Relaxed surfaces of Ba2Sr2Au3 (I213)

Miller indices refer to the conventional cell with roughly a = 10.0 Å. A slab's termination, or an adsorbate's site, needn't be the most stable one. Unless it was free, the lattice is the bulk crystal's, which may come from another functional.

A (510) slab (36 Au, 24 Ba and 24 Sr atoms), relaxed in r2SCAN+rVV10 with the first 31 atoms held:
84
Lattice="9.7667 0 0 -4.8833 24.9002 0 0 0 26.8719" pbc="T T F"
Sr 4.248 23.483 11.31
Au 4.883 16.414 11.738
Ba -3.077 19.614 11.731
Au -2.442 22.724 11.866
Au 8.437 5.267 11.999
Au 2.442 12.711 12.132
Ba 1.807 15.821 12.267
Au 0 19.021 12.26
Sr -0.636 11.952 12.688
Ba 3.077 0.747 12.938
Sr 5.519 13.198 12.937
Sr 5.519 6.914 12.976
Au 6.213 10.056 12.957
Ba 3.077 19.365 12.976
Sr -0.636 8.16 13.226
Ba 1.807 4.29 13.646
Au 0 1.09 13.654
Au 2.442 7.401 13.782
Au -1.33 14.844 13.914
Au 2.442 22.288 14.047
Ba 6.69 0.498 14.183
Au 4.883 3.698 14.175
Sr -0.636 21.529 14.603
Ba 7.96 4.041 14.891
Ba 3.077 10.324 14.853
Sr 5.519 16.491 14.892
Au -3.554 19.633 14.872
Sr -4.248 22.775 14.852
Sr -0.636 17.737 15.141
Au 0 10.667 15.569
Ba 1.807 13.867 15.562
Ba 3.066 24.396 7.85
Au 0.255 22.555 8.132
Ba 4.021 0.838 8.426
Au 3.528 11.176 8.364
Ba -2.933 21.968 8.583
Au 6.83 2.564 8.681
Ba 7.513 5.851 8.827
Au -2.476 18.684 8.758
Sr 4.259 17.902 9.015
Sr 0.613 19.205 9.08
Sr 0.663 12.563 9.153
Au 1.633 15.915 9.163
Au 1.127 0.204 9.506
Sr 4.314 13.916 9.49
Ba 6.628 9.995 9.696
Au 3.428 20.804 9.926
Au 4.821 7.016 10.035
Ba 1.699 6.132 10.184
Au -2.41 12.983 10.296
Au -0.054 9.466 10.394
Au 2.345 2.836 10.479
Ba -1.759 16.032 10.713
Au 6.457 0.519 10.768
Sr 9.085 2.416 10.827
Sr 5.279 3.668 11.106
Ba 3.02 9.76 11.109
Sr 0.662 22.389 11.148
Au 2.423 16.987 15.942
Au -1.363 24.452 15.932
Au 7.443 6.829 15.998
Au 4.912 13.243 16.12
Ba 6.739 9.85 16.182
Sr 4.324 6.268 16.572
Sr 0.737 7.488 16.586
Sr 0.54 1.171 16.776
Ba 2.924 20.007 16.763
Au 1.416 4.323 16.862
Ba -1.808 13.67 16.871
Sr 4.258 2.401 17.049
Au 7.323 1.944 17.26
Au -2.47 16.637 17.533
Au -0.1 20.537 17.594
Ba 1.863 23.666 17.681
Au 3.232 9.133 17.755
Au 4.901 22.579 17.822
Ba -3.1 19.616 18.002
Sr 4.299 15.73 18.326
Sr 0.599 10.866 18.646
Ba 8.359 4.697 18.691
Au 1.713 13.842 18.704
Sr 0.469 16.971 18.687
Sr 4.321 11.841 18.834
Ba -1.93 23.263 18.756

A (301) slab (24 Au, 16 Ba and 16 Sr atoms), relaxed in r2SCAN+rVV10 with the first 24 atoms held:
56
Lattice="9.7667 0 0 4.8833 15.4424 0 0 0 27.3505" pbc="T T F"
Sr 10.402 7.319 11.327
Ba 12.843 15.041 11.328
Sr 5.519 3.49 11.391
Ba 12.843 11.211 11.39
Au 6.213 13.126 11.359
Au 9.767 10.458 11.642
Ba 1.807 0.803 11.73
Au 7.325 6.46 11.711
Sr 4.248 6.917 12.533
Au 8.437 2.316 12.903
Sr 9.131 13.158 13.273
Ba 1.807 3.83 14.077
Au 12.208 13.615 14.096
Au 4.883 9.617 14.165
Sr 5.519 1.142 14.416
Au 11.096 6.949 14.448
Ba 7.96 8.864 14.417
Ba 7.96 5.034 14.479
Sr 5.519 12.756 14.479
Au 4.883 4.281 14.73
Au 2.442 0.283 14.799
Ba 11.573 10.069 14.818
Sr 9.131 0.74 15.622
Au 8.437 11.582 15.992
Ba 6.964 0.692 7.678
Au 7.611 10.64 8.105
Ba 3.075 1.9 8.281
Ba 3.178 5.874 8.311
Sr 10.742 9.797 8.315
Sr 5.297 13.002 8.26
Au 5.95 3.851 8.363
Au 9.953 6.617 8.368
Ba 6.914 7.137 8.481
Au 12.013 12.901 8.76
Au 9.883 0.728 8.933
Sr 9.015 13.095 9.528
Au 3.683 8.53 9.839
Sr 9.132 3.787 9.925
Au 4.905 0.457 10.681
Au 2.412 4.298 10.931
Ba 6.693 9.978 11.034
Sr 4.326 7.019 16.228
Au 9.66 3.362 17.136
Ba 11.594 13.216 17.191
Au 7.423 7.519 17.252
Au 6.247 1.065 17.481
Ba 3.142 2.748 17.517
Sr 10.515 6.337 17.534
Sr 5.43 10.467 17.504
Au 4.846 13.722 17.54
Ba 7.867 14.229 17.617
Au 12.224 9.128 17.767
Ba 6.713 4.426 18.229
Sr 9.263 9.887 18.489
Au 3.623 5.619 18.82
Sr 8.93 0.935 19.266

A (210) slab (30 Au, 20 Ba and 20 Sr atoms), relaxed in r2SCAN+rVV10 with the first 24 atoms held:
70
Lattice="9.7667 0 0 0 21.8389 0 0 0 26.2392" pbc="T T F"
Ba 7.96 13.343 11.22
Sr 9.131 21.555 11.175
Au 4.883 4.27 11.433
Sr 5.519 0.853 11.743
Ba 1.807 3.56 11.788
Ba 6.69 7.36 12.268
Sr 0.636 10.067 12.312
Au 0 6.649 12.622
Ba 3.077 19.415 12.836
Sr 4.248 11.204 12.88
Au 7.325 15.882 13.022
Au 8.437 2.184 13.12
Au 1.33 13.103 13.12
Au 7.325 10.325 13.217
Ba 3.077 6.792 13.404
Sr 4.248 15.003 13.359
Au 0 19.558 13.617
Sr 0.636 16.14 13.927
Ba 6.69 18.847 13.971
Ba 1.807 0.808 14.452
Sr 5.519 3.515 14.496
Au 4.883 0.097 14.806
Ba 7.96 12.863 15.02
Sr 9.131 4.652 15.064
Ba 6.97 20.271 7.722
Sr 0.482 1.486 7.971
Ba 2.981 10.716 8.473
Sr 4.282 2.391 8.624
Au 0.142 20.219 8.561
Au 1.65 4.398 8.774
Au 8.497 15.404 8.891
Au 7.257 1.25 9.083
Sr 4.278 6.332 9.068
Au 7.304 6.996 9.085
Ba 3.136 19.622 9.054
Ba 6.743 10.109 9.527
Au 0.051 11.084 9.503
Sr 0.582 7.4 9.579
Ba 1.746 14.155 9.993
Sr 5.643 16.351 10.04
Ba 7.946 4.057 10.422
Au 4.819 13.05 10.363
Au 2.448 0.57 10.601
Sr 9.214 17.801 10.657
Au 6.233 19.523 10.759
Au 3.507 8.76 10.852
Au 2.589 16.884 11.16
Au 2.589 9.323 15.08
Au 3.507 17.447 15.387
Au 6.233 6.684 15.48
Au 2.448 3.798 15.638
Sr 9.214 8.406 15.582
Ba 7.946 0.311 15.817
Au 4.819 13.156 15.876
Sr 5.643 9.855 16.2
Ba 1.746 12.051 16.246
Au 0.051 15.123 16.736
Ba 6.743 16.098 16.712
Sr 0.582 18.807 16.66
Au 7.257 3.117 17.157
Ba 3.136 6.585 17.186
Au 7.304 19.211 17.154
Sr 4.278 19.874 17.171
Au 8.497 10.802 17.348
Au 1.65 21.808 17.465
Sr 4.282 1.977 17.615
Au 0.142 5.988 17.679
Ba 2.981 15.491 17.766
Sr 0.482 2.882 18.268
Ba 6.97 5.935 18.518

A (310) slab (24 Au, 16 Ba and 16 Sr atoms), relaxed in r2SCAN+rVV10 with the first 25 atoms held:
56
Lattice="9.7667 0 0 -4.8833 15.4424 0 0 0 27.7834" pbc="T T F"
Au 2.442 1.965 12.043
Au 4.883 5.688 12.112
Sr 0.636 11.55 12.163
Sr 9.131 1.142 12.501
Ba 6.69 8.864 12.502
Au 1.33 14.67 12.533
Ba 1.807 5.034 12.564
Sr 4.248 12.756 12.565
Sr 5.519 2.348 12.903
Au 0 8.211 12.953
Au -2.442 11.933 13.022
Ba 3.077 8.462 13.706
Au 8.437 3.861 14.077
Ba -1.807 14.701 14.448
Au 2.442 11.23 15.132
Au 4.883 14.953 15.201
Sr 5.519 5.373 15.251
Ba 1.807 2.687 15.59
Au 6.213 8.493 15.621
Sr -0.636 10.408 15.589
Sr -0.636 6.579 15.653
Ba 1.807 14.3 15.652
Au 4.883 2.034 16.042
Sr 5.519 11.614 15.991
Au 2.442 5.756 16.111
Au 3.444 0.9 8.084
Ba 2.924 11.613 8.231
Sr 0.596 2.155 9.018
Au -0.007 12.114 9.254
Ba 1.62 15.166 9.31
Au -2.51 8.054 9.392
Ba -3.087 11.19 9.366
Au 1.586 5.397 9.475
Sr 4.226 7.392 9.493
Sr 4.255 3.438 9.592
Sr 0.544 8.54 9.825
Au 4.72 14.264 9.802
Au 7.343 2.503 10.261
Ba -1.943 14.63 10.659
Au 3.479 10.068 10.902
Ba 7.986 5.386 11.148
Ba 7.968 2.33 16.981
Au -1.402 13.095 17.258
Ba 2.972 8.548 17.51
Au 7.264 5.21 17.897
Sr -4.334 14.629 18.334
Au -0.071 8.946 18.388
Sr 4.225 4.238 18.518
Sr 4.237 0.321 18.669
Au 1.582 2.33 18.696
Ba 6.674 8.1 18.745
Ba 1.821 11.987 18.787
Au 2.386 15.126 18.763
Au 4.904 11.042 18.913
Sr 0.425 5.449 19.092
Ba -1.935 11.603 19.971

A (201) slab (30 Au, 20 Ba and 20 Sr atoms), relaxed in r2SCAN+rVV10 with the first 28 atoms held:
70
Lattice="9.7667 0 0 0 21.8389 0 0 0 27.2879" pbc="T T F"
Sr 0.636 15.003 11.699
Ba 6.69 17.711 11.744
Au 7.325 14.098 11.957
Sr 4.248 5.22 12.268
Ba 3.077 18.847 12.312
Au 0 18.066 12.455
Au 0 1.589 12.649
Au 8.437 9.828 12.552
Au 6.213 20.747 12.552
Ba 3.077 0.808 12.792
Sr 4.248 14.435 12.836
Au 7.325 5.557 13.147
Ba 6.69 1.944 13.36
Sr 0.636 4.652 13.405
Sr 5.519 8.451 13.883
Ba 1.807 11.16 13.928
Au 2.442 7.546 14.141
Ba 7.96 12.295 14.496
Sr 9.131 20.508 14.452
Au 4.883 11.514 14.638
Au 3.554 3.276 14.736
Au 1.33 14.195 14.736
Au 4.883 16.876 14.833
Sr 9.131 7.883 15.02
Ba 7.96 16.095 14.976
Au 2.442 20.844 15.331
Ba 1.807 17.231 15.544
Sr 5.519 19.939 15.589
Sr 4.242 18.403 8.03
Ba 2.869 13.756 8.353
Au 9.707 14.614 8.721
Au 7.26 18.897 8.926
Ba 6.687 15.221 8.969
Sr 0.547 17.73 9.071
Ba 2.208 2.364 9.203
Sr 5.547 21.581 9.644
Au 2.502 20.656 9.666
Ba 8.099 3.468 10.173
Sr 9.165 11.81 10.166
Au 3.516 16.321 10.23
Au 1.051 5.317 10.429
Ba 7.934 7.398 10.602
Au 4.994 2.607 10.659
Sr 9.238 20.973 10.715
Au 4.943 8.078 10.882
Au 2.423 12.237 11.05
Ba 1.886 8.469 11.059
Sr 5.461 11.199 11.279
Sr 0.535 1.911 16.02
Au 7.225 0.885 16.239
Ba 6.712 4.624 16.221
Au 0.003 5.033 16.392
Sr 4.377 13.99 16.529
Au 9.739 10.506 16.631
Ba 3.005 5.694 16.692
Au 5.854 7.809 16.866
Au 8.414 18.649 17.05
Sr 4.139 1.262 17.227
Ba 3.105 9.665 17.18
Au 7.456 14.323 17.612
Sr 0.81 13.272 17.729
Ba 6.82 10.942 18.102
Sr 5.535 17.186 18.217
Au 2.475 16.03 18.357
Ba 1.978 19.771 18.359
Au 5.049 20.321 18.589
Au 1.302 0.978 18.841
Au 3.749 12.235 18.894
Ba 8.017 21.323 18.893
Sr 9.241 16.565 19.207

A (201) slab (30 Au, 20 Ba and 20 Sr atoms), relaxed in r2SCAN+rVV10 with the first 24 atoms held:
70
Lattice="9.7667 0 0 0 21.8389 0 0 0 26.2409" pbc="T T F"
Ba 3.077 0.808 11.177
Sr 4.248 14.435 11.221
Au 7.325 5.557 11.531
Ba 6.69 1.944 11.745
Sr 0.636 4.652 11.789
Sr 5.519 8.451 12.268
Ba 1.807 11.16 12.312
Au 2.442 7.546 12.526
Sr 9.131 20.508 12.836
Ba 7.96 12.295 12.88
Au 4.883 11.514 13.023
Au 3.554 3.276 13.12
Au 1.33 14.195 13.12
Au 4.883 16.876 13.218
Sr 9.131 7.883 13.405
Ba 7.96 16.095 13.361
Au 2.442 20.844 13.715
Ba 1.807 17.231 13.928
Sr 5.519 19.939 13.973
Sr 0.636 1.9 14.452
Ba 6.69 4.608 14.496
Au 7.325 0.995 14.71
Sr 4.248 13.956 15.02
Ba 3.077 5.744 15.064
Ba 2.125 2.589 7.68
Sr 5.448 21.467 7.984
Au 2.425 21.239 8.39
Ba 7.996 3.457 8.5
Sr 9.232 11.867 8.64
Au 0.929 5.406 8.833
Au 3.567 16.18 8.862
Au 4.968 2.5 9.036
Ba 7.877 7.423 8.96
Sr 9.216 20.773 9.131
Au 4.893 8.121 9.273
Ba 1.837 8.44 9.493
Au 2.426 12.454 9.483
Sr 5.47 11.228 9.664
Ba 6.697 17.278 9.678
Sr 0.715 15.213 10.11
Au 7.383 14.022 10.241
Sr 4.252 5.187 10.511
Ba 3.094 18.814 10.561
Au 0.015 1.66 10.698
Au 6.335 20.465 10.826
Au 8.46 9.835 10.861
Au 9.656 18.073 11.025
Au 9.656 10.318 15.215
Au 6.335 7.926 15.415
Au 8.46 18.555 15.379
Au 0.015 4.892 15.543
Sr 4.252 1.364 15.73
Ba 3.094 9.577 15.68
Au 7.383 14.368 16
Sr 0.715 13.178 16.131
Ba 6.697 11.113 16.563
Sr 5.47 17.163 16.577
Ba 1.837 19.951 16.747
Au 2.426 15.937 16.758
Au 4.893 20.27 16.968
Sr 9.216 7.618 17.11
Au 4.968 4.052 17.204
Ba 7.877 20.968 17.281
Au 0.929 1.145 17.408
Au 3.567 12.211 17.379
Sr 9.232 16.524 17.601
Ba 7.996 3.094 17.741
Au 2.425 7.152 17.85
Sr 5.448 6.923 18.257
Ba 2.125 3.963 18.561

A (501) slab (36 Au, 24 Ba and 24 Sr atoms), relaxed in r2SCAN+rVV10 with the first 35 atoms held:
84
Lattice="9.7667 0 0 4.8833 24.9002 0 0 0 28.2698" pbc="T T F"
Au 7.325 7.315 11.949
Sr 5.519 4.329 12
Au 4.883 1.176 12.077
Ba 7.96 0.46 12.42
Ba 1.807 1.705 12.669
Sr 4.248 7.871 12.708
Sr 9.131 14.156 12.669
Ba 6.69 20.322 12.708
Au 6.213 23.464 12.688
Ba 12.843 21.567 12.957
Au 9.767 20.851 13.3
Au 12.208 14.712 13.428
Sr 10.402 17.698 13.377
Au 8.437 3.352 13.646
Sr 5.519 13.906 13.915
Au 7.325 16.892 13.864
Au 4.883 10.753 13.992
Ba 7.96 10.037 14.336
Ba 1.807 4.999 14.623
Au 11.096 8.14 14.604
Ba 11.573 11.282 14.585
Sr 4.248 17.448 14.624
Sr 9.131 23.733 14.584
Ba 7.96 6.244 14.872
Au 4.883 5.528 15.215
Sr 5.519 2.375 15.293
Au 12.208 24.289 15.344
Au 8.437 12.929 15.562
Au 2.442 1.569 15.78
Sr 5.519 23.483 15.831
Au 4.883 20.33 15.908
Ba 7.96 19.614 16.251
Sr 4.248 8.409 16.5
Au 11.096 17.717 16.519
Ba 11.573 20.859 16.5
Au 8.623 24.253 8.162
Ba 6.811 0.801 8.562
Ba 3.059 6.33 8.626
Au 9.809 6.816 8.701
Ba 6.783 7.137 8.826
Au 5.826 4.091 8.962
Sr 4.371 20.028 8.988
Ba 3.068 2.3 9.1
Sr 5.701 23.562 9.552
Au 7.362 20.793 9.676
Au 4.243 9.011 9.847
Au 9.737 1.568 9.884
Au 12.329 22.601 9.949
Sr 10.375 19.676 10.116
Ba 6.955 10.862 10.534
Ba 12.755 15.827 10.47
Au 9.772 16.582 10.578
Sr 9.12 4.473 10.668
Ba 6.725 16.999 10.699
Ba 3.1 11.812 10.942
Au 5.769 13.886 10.864
Sr 9.252 23.204 10.912
Sr 10.379 8.145 11.446
Au 2.431 5.123 11.46
Au 13.348 18.671 11.666
Au 9.828 11.209 11.851
Ba 11.575 14.571 16.565
Sr 9.13 2.205 16.68
Au 4.837 15.127 16.76
Ba 7.84 15.801 16.837
Sr 5.413 11.961 17.177
Au 9.853 5.138 17.397
Au 7.32 9.067 17.383
Au 8.484 22.541 17.503
Sr 10.347 8.148 17.63
Au 2.374 10.841 17.639
Ba 3.172 4.359 18.094
Au 5.897 2.544 18.333
Sr 9.168 11.704 18.348
Sr 4.326 17.862 18.383
Ba 11.605 24.294 18.486
Au 4.896 24.59 18.631
Ba 7.032 5.721 18.712
Ba 2.99 0.452 18.761
Sr 5.405 21.484 19.07
Au 7.364 18.825 19.207
Sr 10.268 17.615 19.535
Au 12.17 20.194 19.526
Sr 9.268 21.249 20.196

A (100) slab (18 Au, 12 Ba and 12 Sr atoms), relaxed in r2SCAN+rVV10 with the first 18 atoms held:
42
Lattice="9.7667 0 0 0 9.7667 0 0 0 29.8151" pbc="T T F"
Ba 7.96 1.807 12.148
Ba 1.807 3.077 12.148
Au 1.33 0 12.783
Au 8.437 4.883 12.783
Ba 1.807 6.69 13.418
Ba 7.96 7.96 13.418
Au 4.883 7.325 13.895
Sr 4.248 0.636 14.589
Sr 5.519 4.248 14.589
Au 7.325 1.33 15.225
Au 2.442 3.554 15.225
Sr 0.636 0.636 15.861
Sr 9.131 4.248 15.861
Au 0 7.325 16.555
Ba 3.077 6.69 17.032
Ba 6.69 7.96 17.032
Au 3.554 0 17.667
Au 6.213 4.883 17.667
Au 3.555 0.354 8.251
Au 6.211 4.529 8.251
Ba 6.708 1.374 8.418
Ba 3.058 3.509 8.418
Au 0 2.442 9.405
Sr 9.009 5.456 9.687
Sr 0.758 9.194 9.687
Au 2.372 6.267 10.303
Au 7.395 8.383 10.303
Sr 5.475 5.527 11.046
Sr 4.291 9.123 11.046
Au 4.883 2.442 11.62
Ba 6.816 1.87 18.355
Ba 2.951 3.014 18.355
Sr 9.154 5.539 19.452
Sr 0.613 9.111 19.452
Au 0 2.442 19.73
Au 2.462 6.334 20.193
Au 7.305 8.316 20.193
Sr 5.507 5.481 20.669
Sr 4.26 9.169 20.669
Au 4.883 2.442 21.017
Ba 7.752 1.312 22.141
Ba 2.014 3.571 22.141
